Relaxed point defects in CaGeSe2 (Pnma)

Each is one defect in a periodic cell, named by the atoms that it adds and removes. Nearby atoms may have rearranged, and its site needn't be the most stable one. Unless it was free, the lattice is the bulk crystal's, which may come from another functional.

Ca in place of one Se atom (Ca17Ge16Se31, charge +4), loosely relaxed in r2SCAN+rVV10:
64
Lattice="0 8.0696 -7.1624 0 -8.0696 -7.1624 -14.7146 0 0" pbc="T T T"
Ca -0.214 0.888 -12.516
Ca -7.338 0.973 -12.44
Ge -11.721 -0.96 -11.468
Se -5.661 3.016 -11.361
Se -5.661 -1.048 -11.345
Se -1.864 3.037 -11.344
Se -1.856 -1.059 -11.182
Ge -10.548 3 -11.153
Se -12.982 -3.123 -10.362
Se -12.953 0.965 -10.348
Se -9.141 1.07 -10.08
Ge -3.148 1.004 -9.959
Ge -3.157 -3.024 -9.888
Se -9.036 -2.99 -9.814
Ca -10.923 -5.056 -9.264
Ca -0.182 -5.027 -9.14
Ca -0.034 3.044 -9.125
Ca -14.673 -1.006 -8.93
Ca -7.172 -0.976 -8.919
Ca -7.239 3.014 -8.924
Ca -7.149 -5.058 -8.836
Se -1.743 1.032 -7.916
Ge -10.61 1.054 -7.922
Ge -10.6 4.972 -7.936
Se -1.751 5.041 -7.909
Se -1.693 -7.008 -7.819
Se -1.689 -3.045 -7.821
Ge -10.429 -7.496 -7.66
Ge -10.426 -2.62 -7.659
Se -5.532 -7.12 -7.529
Se -5.531 -2.991 -7.531
Se -5.603 1.032 -7.499
Se -5.609 5.004 -7.5
Se -9.115 -0.859 -6.661
Se -13.11 3.036 -6.729
Se -9.26 3.012 -6.701
Se -9.115 6.883 -6.66
Se -9.307 -5.064 -6.454
Se -13 -1.051 -6.493
Se -13.004 7.134 -6.497
Ge -4.214 -5.055 -6.258
Ge -4.259 -0.973 -6.273
Ge -4.266 3.02 -6.283
Ge -4.261 7.006 -6.275
Ca -0.178 1.014 -5.503
Ca -0.172 5.06 -5.503
Ca -7.339 -3.016 -5.279
Ca -0.217 -2.872 -5.35
Ca -7.402 1.048 -5.189
Ca -7.404 4.983 -5.187
Ge -11.756 3.038 -4.824
Ge -11.72 -1.039 -4.295
Se -5.664 -0.989 -4.185
Se -5.657 3.019 -4.137
Se -1.944 3.037 -4.143
Se -1.872 -0.936 -4.017
Se -12.967 -2.944 -3.178
Se -12.991 1.131 -3.202
Se -9.138 -3.116 -2.92
Ge -3.153 -3.006 -2.792
Se -9.04 0.952 -2.663
Ge -3.162 1.039 -2.724
Ca -7.18 -1.059 -1.759
Ca -14.69 -0.984 -1.768

Ca in place of one Se atom (Ca17Ge16Se31, charge -2), relaxed in r2SCAN+rVV10:
64
Lattice="0 8.0696 -7.1624 0 -8.0696 -7.1624 -14.7146 0 0" pbc="T T T"
Ca -0.265 1.006 -12.69
Ca -10.986 1.01 -12.447
Ca -7.326 1.011 -12.422
Ge -11.093 -1.931 -11.418
Se -5.59 -1.041 -11.347
Se -5.589 3.06 -11.348
Se -1.765 -0.985 -11.165
Se -1.758 2.994 -11.163
Se -9.137 -3.093 -10.152
Se -13.02 -2.999 -10.208
Se -9.107 1.01 -10.207
Ge -2.999 -3.045 -9.89
Ge -3.062 1.007 -9.85
Ca -7.563 -0.99 -9.014
Ca -7.562 3.01 -9.012
Ca -14.567 -5.044 -8.897
Ca -7.43 -5.044 -8.941
Ca -14.628 -0.958 -8.914
Ca -14.624 2.975 -8.914
Ge -12.034 1.008 -8.048
Se -1.748 -7.062 -7.914
Se -1.655 -3.01 -7.814
Se -1.653 5.023 -7.815
Se -5.635 -3.005 -7.664
Se -1.752 1.008 -7.748
Se -5.633 5.027 -7.665
Se -5.601 -7.056 -7.63
Se -5.749 1.011 -7.626
Ge -10.853 -3.169 -6.967
Ge -10.854 5.184 -6.966
Se -9.088 -5.099 -6.588
Se -9.174 -1.114 -6.583
Se -12.951 -0.943 -6.556
Se -12.95 2.961 -6.556
Se -9.176 3.125 -6.581
Se -9.087 7.112 -6.586
Se -13.061 -5.149 -6.404
Se -13.061 7.168 -6.405
Ge -4.363 -5.005 -6.344
Ge -4.437 -0.962 -6.343
Ge -4.433 2.983 -6.344
Ge -4.366 7.031 -6.343
Ca -14.706 -3.036 -5.385
Ca -14.707 5.05 -5.385
Ca -7.41 -3.049 -5.321
Ca -14.669 1.007 -5.348
Ca -7.577 1.009 -5.344
Ca -7.413 5.067 -5.323
Ge -10.942 -1.402 -4.693
Ge -10.936 3.42 -4.689
Ge -11.092 -4.119 -4.256
Se -5.712 -0.956 -4.214
Se -5.712 2.98 -4.217
Se -1.737 -1.007 -4.052
Se -1.736 3.014 -4.05
Se -13.018 -3.046 -3.046
Se -9.136 -2.961 -2.989
Se -12.874 1.013 -2.981
Se -9.131 1.007 -2.917
Ge -3.069 1.004 -2.85
Ge -2.998 -3.015 -2.729
Ca -7.429 -1.007 -1.778
Ca -14.567 -1.006 -1.735
Ge -11.043 1.008 -1.389

Ca in place of one Se atom (Ca17Ge16Se31, charge -4), loosely relaxed in r2SCAN+rVV10:
64
Lattice="0 8.0696 -7.1624 0 -8.0696 -7.1624 -14.7146 0 0" pbc="T T T"
Ca -7.343 1.01 -12.567
Ca -0.378 0.998 -12.429
Ge -11.591 -1.476 -11.791
Se -1.957 -1.402 -11.328
Se -5.647 -0.972 -11.34
Se -5.652 2.995 -11.347
Se -13.16 -2.921 -10.221
Se -8.921 1.008 -10.234
Ge -3.112 -3.254 -10.003
Se -9.066 -3.022 -10.01
Ge -2.346 0.997 -9.864
Ca -11.681 1.1 -9.859
Ca -7.35 -5.075 -8.997
Ca -14.602 -5.075 -8.893
Ca -0.214 -1.072 -8.866
Ca -7.342 -0.997 -8.896
Ca -7.338 3.021 -8.897
Ca -0.238 3.081 -8.859
Se -1.717 -7.073 -7.824
Ge -10.481 -3.256 -7.791
Se -1.828 -3.139 -7.829
Se -1.838 5.152 -7.832
Ge -10.473 5.273 -7.774
Se -5.567 -7.051 -7.656
Ge -9.631 1.006 -7.735
Se -5.512 1.017 -7.651
Se -5.64 -3.053 -7.578
Se -5.633 5.086 -7.576
Se -1.766 0.998 -7.376
Se -9.15 -5.161 -6.697
Se -12.993 -1.095 -6.702
Se -12.992 3.097 -6.716
Se -9.142 7.18 -6.7
Se -9.238 -1.418 -6.602
Se -9.219 3.43 -6.594
Se -13.243 -5.182 -6.392
Ge -4.305 -0.964 -6.367
Ge -4.308 2.994 -6.363
Se -13.253 7.179 -6.394
Ge -4.295 -5.001 -6.279
Ge -4.292 7.03 -6.27
Ca -0.063 -2.959 -5.464
Ca -7.555 1.014 -5.5
Ca -0.069 4.95 -5.474
Ca -7.433 -3.142 -5.262
Ca -14.331 1.002 -5.322
Ca -7.43 5.169 -5.263
Ge -11.539 -4.537 -4.687
Ge -11.37 -1.921 -4.692
Ge -11.358 3.973 -4.685
Se -5.764 -0.954 -4.315
Se -5.761 2.982 -4.311
Se -1.963 -4.671 -4.165
Se -1.716 -0.887 -4.044
Se -1.718 2.883 -4.038
Se -13.147 -3.171 -3.053
Se -9.092 1.009 -3.026
Se -12.839 1.006 -2.868
Se -9.063 -3.031 -2.841
Ge -3.117 -2.811 -2.848
Ge -3.041 0.999 -2.788
Ca -7.346 -0.972 -1.836
Ca -14.591 -0.999 -1.74
Ge -10.801 1.005 -1.232

Ca in place of one Se atom (Ca17Ge16Se31, charge +3, atomic moments summing to 0.6 μB), loosely relaxed in r2SCAN+rVV10:
64
Lattice="0 8.0696 -7.1624 0 -8.0696 -7.1624 -14.7146 0 0" pbc="T T T"
Ca -7.242 1.113 -12.573
Ca -0.379 0.815 -12.468
Ca -10.943 1.206 -12.443
Se -5.611 3.159 -11.456
Se -5.646 -0.955 -11.436
Ge -11.818 -1.328 -11.31
Se -1.934 -1.142 -11.158
Se -1.807 3.023 -11.248
Se -13.029 0.869 -10.357
Se -13.058 -3.17 -10.294
Se -9.034 1.134 -10.208
Ge -10.942 3.519 -10.195
Se -9.109 -2.981 -10.121
Ge -3.189 -3.129 -9.933
Ge -3.172 1 -9.908
Ca -0.113 -5.135 -9.127
Ca -7.293 -4.97 -9.057
Ca -7.217 3.108 -9.054
Ca -7.351 -0.967 -9.034
Ca -14.692 2.99 -8.99
Ca -0.058 -1.056 -8.928
Ge -10.72 1.57 -8.228
Ge -10.401 -2.879 -7.969
Se -1.704 -3.156 -7.862
Se -1.749 1.008 -7.866
Se -1.681 5.032 -7.882
Se -1.675 -7.071 -7.842
Ge -10.638 4.849 -7.776
Se -5.506 -6.975 -7.698
Se -5.574 -2.963 -7.675
Se -5.556 1.047 -7.711
Se -5.589 5.139 -7.664
Se -9.202 -1.001 -6.769
Se -9.141 3.092 -6.753
Se -9.196 -5.016 -6.748
Se -9.168 7.275 -6.737
Se -13.113 -1.109 -6.553
Se -12.959 3.065 -6.554
Ge -4.252 -4.939 -6.394
Ge -4.32 -0.974 -6.385
Ge -4.312 3.085 -6.391
Ge -4.289 7.113 -6.372
Se -13.033 7.193 -6.412
Ca -7.4 1.003 -5.472
Ca -0.096 0.998 -5.49
Ca -0.149 5.027 -5.472
Ca -7.44 -2.962 -5.428
Ca -0.294 -2.918 -5.392
Ca -7.441 5.16 -5.376
Ge -11.674 -1.01 -4.539
Ge -11.62 2.957 -4.393
Se -5.685 -0.965 -4.29
Se -5.734 3.071 -4.347
Se -1.908 2.977 -4.146
Se -1.825 -0.971 -3.995
Se -12.969 -2.974 -3.267
Se -12.947 1.025 -3.218
Se -9.029 1.045 -3.056
Se -9.122 -2.918 -2.926
Ge -3.109 -3.014 -2.767
Ge -3.14 0.989 -2.777
Ca -7.254 -0.895 -1.834
Ca -14.63 -1.008 -1.75
Ge -10.351 1.019 -1.092

Ca in place of one Se atom (Ca17Ge16Se31, charge -1, atomic moments summing to 0.4 μB), relaxed in r2SCAN+rVV10:
64
Lattice="0 8.0696 -7.1624 0 -8.0696 -7.1624 -14.7146 0 0" pbc="T T T"
Ca -0.33 1.005 -12.739
Ca -10.97 1.009 -12.507
Ca -7.325 1.011 -12.425
Ge -11.11 -1.9 -11.425
Se -5.591 -1.043 -11.356
Se -5.591 3.064 -11.357
Se -1.753 -0.981 -11.14
Se -1.748 2.988 -11.138
Se -9.146 -3.104 -10.18
Se -13.004 -3.001 -10.195
Se -9.121 1.01 -10.209
Ge -3.021 -3.05 -9.88
Ge -3.043 1.005 -9.846
Ca -7.413 -5.051 -8.957
Ca -7.55 -0.989 -9.031
Ca -7.55 3.01 -9.029
Ca -14.57 -5.055 -8.9
Ca -14.652 -1.05 -8.876
Ca -14.652 3.066 -8.877
Se -1.77 -7.063 -7.947
Ge -12.01 1.009 -7.914
Se -1.676 -3.049 -7.793
Se -1.644 1.006 -7.778
Se -1.675 5.059 -7.795
Se -5.63 -3.001 -7.685
Se -5.626 5.028 -7.685
Se -5.606 -7.053 -7.637
Se -5.726 1.012 -7.649
Ge -10.862 -3.187 -6.953
Ge -10.862 5.203 -6.951
Se -9.089 -5.088 -6.607
Se -9.193 -1.102 -6.601
Se -9.194 3.114 -6.599
Se -9.088 7.103 -6.606
Se -12.965 -0.925 -6.524
Se -12.965 2.946 -6.524
Se -13.079 -5.158 -6.388
Ge -4.371 -5.008 -6.354
Ge -4.429 -0.972 -6.357
Ge -4.427 2.993 -6.359
Ge -4.372 7.036 -6.352
Se -13.079 7.176 -6.388
Ca -0.005 -3.049 -5.36
Ca -7.554 1.01 -5.367
Ca -7.402 5.063 -5.351
Ca -0.007 5.063 -5.36
Ca -7.402 -3.043 -5.349
Ca -14.704 1.008 -5.302
Ge -10.855 -1.438 -4.62
Ge -10.851 3.456 -4.618
Ge -11.11 -4.151 -4.263
Se -5.707 -0.961 -4.232
Se -5.706 2.985 -4.234
Se -1.752 -1.021 -4.05
Se -1.752 3.028 -4.046
Se -13.004 -3.045 -3.033
Se -9.145 -2.951 -3.017
Se -12.865 1.012 -2.99
Se -9.128 1.006 -2.941
Ge -3.098 1.004 -2.876
Ge -3.021 -3.011 -2.72
Ca -7.411 -1 -1.793
Ca -14.571 -0.996 -1.739
Ge -11.038 1.008 -1.412

Ca in place of one Se atom (Ca17Ge16Se31, charge -5, atomic moments summing to 0.3 μB), loosely relaxed in r2SCAN+rVV10:
64
Lattice="0 8.0696 -7.1624 0 -8.0696 -7.1624 -14.7146 0 0" pbc="T T T"
Se -13.265 -0.879 -13.518
Ca -7.313 1.012 -12.573
Ca -0.375 0.998 -12.317
Ge -11.568 -1.564 -11.811
Se -1.996 -1.411 -11.357
Se -5.661 3.019 -11.354
Se -5.661 -0.992 -11.341
Se -13.169 -2.929 -10.232
Se -8.852 1.016 -10.209
Ca -11.642 1.077 -10.076
Ge -3.095 -3.241 -9.986
Se -9.029 -3.03 -10.007
Ge -2.455 0.989 -9.875
Ca -7.332 -5.086 -8.972
Ca -14.601 -5.047 -8.856
Ca -7.331 -1.007 -8.882
Ca -0.164 -0.954 -8.933
Ca -7.316 3.042 -8.887
Ca -0.182 2.961 -8.925
Se -1.779 -3.071 -7.853
Se -1.788 5.081 -7.855
Se -1.691 -7.074 -7.782
Ge -10.447 -3.306 -7.813
Ge -9.676 1.015 -7.752
Ge -10.438 5.326 -7.805
Se -5.538 -7.043 -7.657
Se -5.623 -3.038 -7.574
Se -5.57 1.015 -7.605
Se -5.608 5.076 -7.565
Se -1.796 0.994 -7.405
Se -9.111 -5.159 -6.682
Se -13.025 -1.113 -6.66
Se -13.019 3.113 -6.664
Se -9.103 7.18 -6.682
Se -9.261 -1.43 -6.637
Se -9.241 3.445 -6.639
Se -13.251 -5.19 -6.35
Ge -4.281 -4.969 -6.264
Ge -4.31 -0.925 -6.343
Ge -4.323 2.956 -6.338
Ge -4.265 6.998 -6.232
Ca -0.084 -2.966 -5.456
Ca -7.613 1.015 -5.492
Ca -0.087 4.954 -5.47
Ca -7.436 -3.125 -5.278
Ca -14.383 1.001 -5.339
Ca -7.436 5.153 -5.278
Ge -11.522 -4.448 -4.694
Ge -11.397 -1.851 -4.743
Ge -11.396 3.904 -4.726
Se -5.786 -0.935 -4.306
Se -5.788 2.964 -4.301
Se -1.989 -4.677 -4.18
Se -1.701 -0.882 -4.015
Se -1.702 2.872 -4.007
Se -13.152 -3.158 -3.066
Se -9.113 1.007 -3.006
Se -12.876 1.007 -2.864
Se -9.021 -3.013 -2.84
Ge -3.096 -2.834 -2.834
Ge -3.015 0.995 -2.739
Ca -7.32 -0.956 -1.809
Ca -14.592 -1.03 -1.705
Ge -10.902 1.007 -1.3

Ge in place of one Se atom (Ca16Ge17Se31, charge -2), relaxed in r2SCAN+rVV10:
64
Lattice="0 8.0696 -7.1624 0 -8.0696 -7.1624 -14.7146 0 0" pbc="T T T"
Ca -14.692 1.009 -12.526
Ca -7.432 1.008 -12.45
Ge -11.651 -0.944 -11.532
Ge -11.652 2.967 -11.533
Se -5.653 -0.994 -11.37
Se -5.653 3.016 -11.369
Se -1.795 -1.021 -11.197
Se -1.794 3.032 -11.198
Se -12.96 -3.06 -10.312
Ge -12.785 1.013 -10.239
Se -9.087 1.005 -10.079
Se -9.012 -3.059 -10.038
Ge -3.051 -3.03 -9.92
Ge -3.062 1.007 -9.924
Ca -7.249 -5.063 -9.012
Ca -14.615 -0.996 -8.951
Ca -7.366 -1.008 -8.951
Ca -14.615 3.016 -8.951
Ca -7.368 3.025 -8.952
Ca -14.619 -5.051 -8.904
Ge -11.025 1.008 -8.394
Ge -10.368 -7.063 -7.97
Ge -10.349 -3.044 -7.907
Ge -10.349 5.058 -7.906
Se -1.683 -7.062 -7.822
Se -1.684 -3.02 -7.848
Se -1.709 1.009 -7.843
Se -1.684 5.038 -7.849
Se -5.547 -7.059 -7.568
Se -5.555 -3.037 -7.601
Se -5.593 1.011 -7.631
Se -5.556 5.06 -7.6
Se -9.065 -5.111 -6.751
Se -9.065 7.122 -6.75
Se -9.119 -1.173 -6.662
Se -9.119 3.185 -6.662
Se -13.045 -5.05 -6.513
Se -13.025 -1.003 -6.512
Se -13.025 3.023 -6.512
Se -13.046 7.069 -6.511
Ge -4.308 -0.994 -6.357
Ge -4.309 3.012 -6.357
Ge -4.293 -5.033 -6.296
Ge -4.292 7.054 -6.297
Ca -0.044 -3.037 -5.43
Ca -7.538 1.008 -5.41
Ca -0.061 1.009 -5.428
Ca -0.045 5.053 -5.428
Ca -7.428 -3.065 -5.31
Ca -7.428 5.079 -5.31
Ge -11.651 -1.045 -4.405
Ge -11.652 3.068 -4.404
Se -5.685 -0.975 -4.299
Se -5.686 2.993 -4.3
Se -1.776 -1.005 -4.025
Se -1.778 3.016 -4.026
Se -12.958 -2.986 -3.152
Se -12.924 1.013 -3.174
Se -9.013 -2.997 -2.876
Se -9.017 1.007 -2.924
Ge -3.051 -3.025 -2.758
Ge -3.044 1.006 -2.727
Ca -7.249 -0.99 -1.851
Ca -14.617 -0.998 -1.742

Ge in place of one Se atom (Ca16Ge17Se31, charge -1, atomic moments summing to 0.5 μB), relaxed in r2SCAN+rVV10:
64
Lattice="0 8.0696 -7.1624 0 -8.0696 -7.1624 -14.7146 0 0" pbc="T T T"
Ca -0.006 1.009 -12.571
Ca -7.458 1.008 -12.42
Ge -11.712 -1.03 -11.56
Ge -11.71 3.049 -11.564
Se -5.663 -0.989 -11.354
Se -5.664 3.009 -11.354
Se -1.763 -1.009 -11.2
Se -1.758 3.022 -11.198
Se -12.948 -3.059 -10.349
Ge -12.654 1.011 -10.237
Se -9.036 -3.052 -10.037
Se -9.12 1.008 -10.024
Ge -3.053 -3.024 -9.94
Ge -3.043 1.009 -9.932
Ca -7.265 -5.056 -8.999
Ca -14.624 -5.058 -8.936
Ca -14.602 -1.034 -8.95
Ca -7.373 -1.01 -8.94
Ca -7.372 3.029 -8.937
Ca -14.6 3.054 -8.949
Ge -10.953 1.007 -8.225
Ge -10.38 -7.064 -7.963
Ge -10.364 -3.049 -7.905
Se -1.673 -3.029 -7.877
Se -1.632 1.008 -7.885
Se -1.67 5.046 -7.876
Ge -10.363 5.06 -7.904
Se -1.67 -7.062 -7.841
Se -5.564 -3.04 -7.591
Se -5.587 1.01 -7.625
Se -5.56 5.062 -7.591
Se -5.573 -7.057 -7.547
Se -9.091 -5.104 -6.728
Se -9.091 7.114 -6.727
Se -9.141 -1.159 -6.65
Se -9.141 3.169 -6.647
Se -13.055 -5.031 -6.519
Se -13.003 -0.993 -6.528
Se -13.002 3.014 -6.525
Se -13.055 7.051 -6.517
Ge -4.315 -5.042 -6.286
Ge -4.318 -0.999 -6.348
Ge -4.315 3.017 -6.35
Ge -4.313 7.066 -6.286
Ca -0.071 -3.016 -5.45
Ca -7.51 1.008 -5.387
Ca -0.052 1.008 -5.442
Ca -0.071 5.034 -5.448
Ca -7.43 -3.061 -5.298
Ca -7.428 5.077 -5.3
Ge -11.606 -1.018 -4.427
Ge -11.607 3.039 -4.423
Se -5.68 -0.985 -4.28
Se -5.678 3.003 -4.282
Se -1.78 -0.998 -4.041
Se -1.782 3.009 -4.041
Se -12.945 -2.987 -3.19
Se -12.914 1.012 -3.186
Se -9.036 -3.002 -2.872
Se -9.029 1.007 -2.912
Ge -3.049 -3.031 -2.777
Ge -3.05 1.006 -2.749
Ca -14.621 -0.992 -1.774
Ca -7.264 -0.996 -1.835

Ge in place of one Se atom (Ca16Ge17Se31, charge -3, atomic moments summing to 0.5 μB), relaxed in r2SCAN+rVV10:
64
Lattice="0 8.0696 -7.1624 0 -8.0696 -7.1624 -14.7146 0 0" pbc="T T T"
Ge -4.258 -0.983 -13.445
Ca -14.713 1.029 -12.577
Ca -7.37 1.058 -12.479
Ge -11.67 -0.978 -11.608
Ge -11.735 3.012 -11.589
Se -5.554 3.035 -11.364
Se -5.602 -0.959 -11.343
Se -1.786 -1.001 -11.189
Se -1.797 3.022 -11.193
Se -12.987 -3.054 -10.323
Ge -12.791 1.004 -10.338
Se -8.918 0.997 -10.103
Se -9 -3.033 -10.001
Ge -3.092 -3.005 -9.938
Ge -3.082 1.002 -9.915
Ca -7.264 -5.053 -8.99
Ca -14.659 -5.046 -8.951
Ca -14.617 3.003 -8.957
Ca -14.586 -0.987 -8.947
Ca -7.337 -1.016 -8.89
Ca -7.263 3.021 -8.903
Ge -10.939 1.637 -8.806
Ge -10.599 4.17 -8.207
Ge -10.319 -7.116 -7.866
Se -1.712 -7.056 -7.852
Ge -10.325 -2.996 -7.854
Se -1.701 -3.004 -7.882
Se -1.691 5.028 -7.863
Se -1.692 1 -7.843
Se -5.505 -7.049 -7.608
Se -5.536 -3.037 -7.577
Se -5.53 0.986 -7.571
Se -5.513 5.091 -7.559
Se -9.051 -5.057 -6.725
Se -9.049 7.221 -6.653
Se -13.117 -5.015 -6.587
Se -9.098 -1.153 -6.614
Se -13.066 -1.008 -6.478
Se -13.097 3.013 -6.461
Se -8.956 3.124 -6.548
Se -13.091 7.057 -6.539
Ge -4.24 -5.034 -6.314
Ge -4.288 -1.021 -6.282
Ge -4.281 3.033 -6.298
Ca -0.102 -3.032 -5.448
Ca -0.093 0.993 -5.409
Ca -0.084 5.062 -5.427
Ca -7.421 -3.072 -5.262
Ca -7.501 0.977 -5.343
Ca -7.441 5.154 -5.287
Ge -11.681 -1.049 -4.406
Ge -11.674 3.068 -4.393
Se -5.67 3.034 -4.256
Se -5.657 -0.997 -4.214
Se -1.82 3.026 -4.052
Se -1.815 -1.009 -4.026
Se -13.032 -2.987 -3.174
Se -12.948 1.014 -3.172
Se -8.965 -3.091 -2.856
Se -9.009 0.997 -2.875
Ge -3.094 -3.035 -2.761
Ge -3.107 1.012 -2.748
Ca -14.646 -0.993 -1.758
Ca -7.333 -1.026 -1.771
